Relaxed structures: Ca2AgGa6Sn

One point defect at a time was put into Ca2AgGa6Sn: Ca vacancy; Sn-on-Ca antisite; Sn-on-Ga antisite (site 3 of 4). The perfect cell has 30 atoms. Its lattice was held, and the atoms relaxed.

Ca2AgGa6Sn (P-4m2), relaxed in r2SCAN:
{"group": "P-4m2", "cell": {"a": 4.354, "c": 10.98}, "sites": [["Ag", "1a", 0, 0, 0], ["Ca", "2g", 0, 0.5, 0.7382], ["Ga", "1c", 0.5, 0.5, 0.5], ["Ga", "1d", 0, 0, 0.5], ["Ga", "2g", 0, 0.5, 0.1486], ["Ga", "2g", 0, 0.5, 0.3711], ["Sn", "1b", 0.5, 0.5, 0]]}

A neutral Ca vacancy in Ca2AgGa6Sn (P-4m2), 30-atom cell, relaxed in r2SCAN:
29
Lattice="4.3544 4.3544 0 -8.7088 4.3544 0 0 0 10.9804" pbc="T T T"
Sn -2.145 2.175 0.038
Sn 2.145 2.18 0.038
Ag -4.354 4.354 0.053
Ga -6.607 4.357 1.634
Ga -2.102 4.352 1.634
Ga 2.177 4.354 1.637
Ca -4.321 2.182 2.872
Ca -4.388 6.527 2.872
Ga -6.562 4.356 4.064
Ga -2.147 4.353 4.064
Ga 2.177 4.354 4.054
Ga -0.012 0.022 5.471
Ga -2.142 2.179 5.458
Ga 2.142 2.175 5.458
Ga 0.012 4.332 5.471
Ga -4.354 4.354 5.48
Ga -2.177 6.532 5.504
Ga -4.324 2.169 6.918
Ga 0 2.177 6.93
Ga -4.385 6.54 6.918
Ca -6.544 4.343 8.119
Ca -2.165 4.365 8.119
Ca 2.177 4.354 8.121
Ga -4.323 2.212 9.359
Ga 0 2.177 9.356
Ga -4.386 6.497 9.359
Ag 0.01 4.375 10.93
Ag -4.365 8.688 10.93
Sn -2.177 6.532 10.978

A neutral Ca vacancy in Ca2AgGa6Sn (P-4m2), 30-atom cell, relaxed in PBEsol:
29
Lattice="4.3221 4.3221 0 -8.6441 4.3221 0 0 0 10.956" pbc="T T T"
Sn -2.128 2.159 0.035
Sn 2.128 2.163 0.035
Ag -4.322 4.322 0.062
Ga -6.57 4.324 1.63
Ga -2.074 4.32 1.63
Ga 2.161 4.322 1.631
Ca -4.293 2.177 2.856
Ca -4.351 6.468 2.856
Ga -6.517 4.321 4.05
Ga -2.127 4.323 4.05
Ga 2.161 4.322 4.041
Ga -2.133 2.164 5.447
Ga 2.133 2.158 5.447
Ga -0.013 0.012 5.466
Ga -4.322 4.322 5.465
Ga 0.013 4.31 5.466
Ga -2.161 6.483 5.495
Ga -4.291 2.157 6.91
Ga 0 2.161 6.916
Ga -4.353 6.487 6.91
Ca -6.5 4.309 8.11
Ca -2.144 4.335 8.11
Ca 2.161 4.322 8.115
Ga -4.29 2.207 9.339
Ga 0 2.161 9.33
Ga -4.354 6.437 9.339
Ag 0.014 4.347 10.896
Ag -4.336 8.619 10.896
Sn -2.161 6.483 10.952

A neutral Sn-on-Ca antisite in Ca2AgGa6Sn (P-4m2), 30-atom cell, relaxed in r2SCAN:
30
Lattice="4.3544 4.3544 0 -8.7088 4.3544 0 0 0 10.9804" pbc="T T T"
Sn -2.177 6.532 0.051
Ga -2.192 4.315 1.654
Ga -6.517 4.394 1.654
Ga 2.177 4.354 1.666
Sn 0 2.177 2.54
Ca -4.351 6.539 2.922
Ca -0.003 6.524 2.922
Ga -2.181 4.334 4.091
Ga -6.528 4.374 4.091
Ga 2.177 4.354 4.105
Ga 0.017 0.021 5.492
Ga -2.178 2.182 5.502
Ga -0.017 4.334 5.492
Ga -4.354 4.354 5.527
Ga -6.531 6.527 5.502
Ga -2.177 6.532 5.487
Ga 0 2.177 6.93
Ga -4.341 6.55 6.916
Ga -0.013 6.513 6.916
Ca -2.179 4.34 8.122
Ca -6.53 4.368 8.122
Ca 2.177 4.354 8.1
Ga -4.304 6.519 9.337
Ga -0.05 6.544 9.337
Ga 0 2.177 9.368
Sn -2.227 2.161 10.954
Ag -4.354 4.354 10.978
Ag -0.008 4.359 10.968
Sn -6.482 6.548 10.954
Ag -4.346 8.704 10.968

A neutral Sn-on-Ca antisite in Ca2AgGa6Sn (P-4m2), 30-atom cell, relaxed in PBEsol:
30
Lattice="4.3221 4.3221 0 -8.6441 4.3221 0 0 0 10.956" pbc="T T T"
Sn -2.161 6.483 0.046
Ga -2.165 4.28 1.643
Ga -6.479 4.364 1.643
Ga 2.161 4.322 1.653
Sn 0 2.161 2.653
Ca -4.317 6.49 2.89
Ca -0.005 6.476 2.89
Ga -6.475 4.343 4.067
Ga -2.169 4.301 4.067
Ga 2.161 4.322 4.079
Ga -2.169 2.166 5.488
Ga -8.626 4.338 5.474
Ga -4.322 4.322 5.511
Ga -0.018 4.306 5.474
Ga -6.475 6.478 5.488
Ga -2.161 6.483 5.466
Ga 0 2.161 6.913
Ga -4.305 6.5 6.905
Ga -0.017 6.466 6.905
Ca -6.48 4.336 8.113
Ca -2.164 4.308 8.113
Ca 2.161 4.322 8.093
Ga 0 2.161 9.343
Ga -4.279 6.473 9.317
Ga -0.043 6.493 9.317
Sn -2.202 2.143 10.93
Ag -8.635 4.32 10.945
Ag -0.009 4.324 10.945
Sn -6.442 6.501 10.93
Ag -4.322 4.322 10.954

A neutral Sn-on-Ga antisite (site 3 of 4) in Ca2AgGa6Sn (P-4m2), 30-atom cell, relaxed in r2SCAN:
30
Lattice="4.3544 4.3544 0 -8.7088 4.3544 0 0 0 10.9804" pbc="T T T"
Sn -2.203 2.176 0.037
Ag 0.003 4.374 0.029
Sn -6.506 6.533 0.037
Ag -4.357 8.689 0.029
Ga -6.533 4.347 1.628
Ga -2.176 4.362 1.628
Ga 2.177 4.354 1.65
Ca -4.373 2.195 2.809
Ca -4.335 6.514 2.809
Ca 0 2.177 2.921
Ga -6.503 4.327 4.057
Ga -2.205 4.382 4.057
Ga 2.177 4.354 4.075
Ga -2.317 2.2 5.41
Ga -0.023 4.493 5.412
Ga -6.392 6.509 5.41
Ga -4.332 8.57 5.412
Ga -4.354 4.354 5.498
Ga -2.177 6.532 5.496
Ga -4.379 2.202 6.935
Sn 0 2.177 6.876
Ga -4.329 6.507 6.935
Ca -6.497 4.326 8.14
Ca -2.212 4.383 8.14
Ca 2.177 4.354 8.165
Ga -4.363 6.538 9.358
Ga 0.008 6.525 9.358
Ga 0 2.177 9.475
Ag -4.354 4.354 10.97
Sn -2.177 6.532 10.971

A neutral Sn-on-Ga antisite (site 3 of 4) in Ca2AgGa6Sn (P-4m2), 30-atom cell, relaxed in PBEsol:
30
Lattice="4.3221 4.3221 0 -8.6441 4.3221 0 0 0 10.956" pbc="T T T"
Sn -2.187 2.16 0.04
Ag 0.003 4.34 0.033
Sn -6.457 6.484 0.04
Ag -4.325 8.626 0.033
Ga -6.485 4.313 1.624
Ga -2.159 4.331 1.624
Ga 2.161 4.322 1.648
Ca -4.338 2.176 2.796
Ca -4.306 6.468 2.796
Ca 0 2.161 2.901
Ga -6.45 4.291 4.041
Ga -2.194 4.353 4.041
Ga 2.161 4.322 4.061
Ga -2.299 2.185 5.392
Ga -0.025 4.459 5.393
Ga -6.345 6.459 5.392
Ga -4.297 8.508 5.393
Ga -4.322 4.322 5.488
Ga -2.161 6.483 5.486
Ga -4.344 2.182 6.927
Sn 0 2.161 6.862
Ga -4.3 6.462 6.927
Ca -6.449 4.295 8.13
Ca -2.195 4.35 8.13
Ca 2.161 4.322 8.155
Ga -4.331 6.491 9.341
Ga 0.009 6.475 9.341
Ga 0 2.161 9.454
Sn -2.161 6.483 10.948
Ag -4.322 4.322 10.95
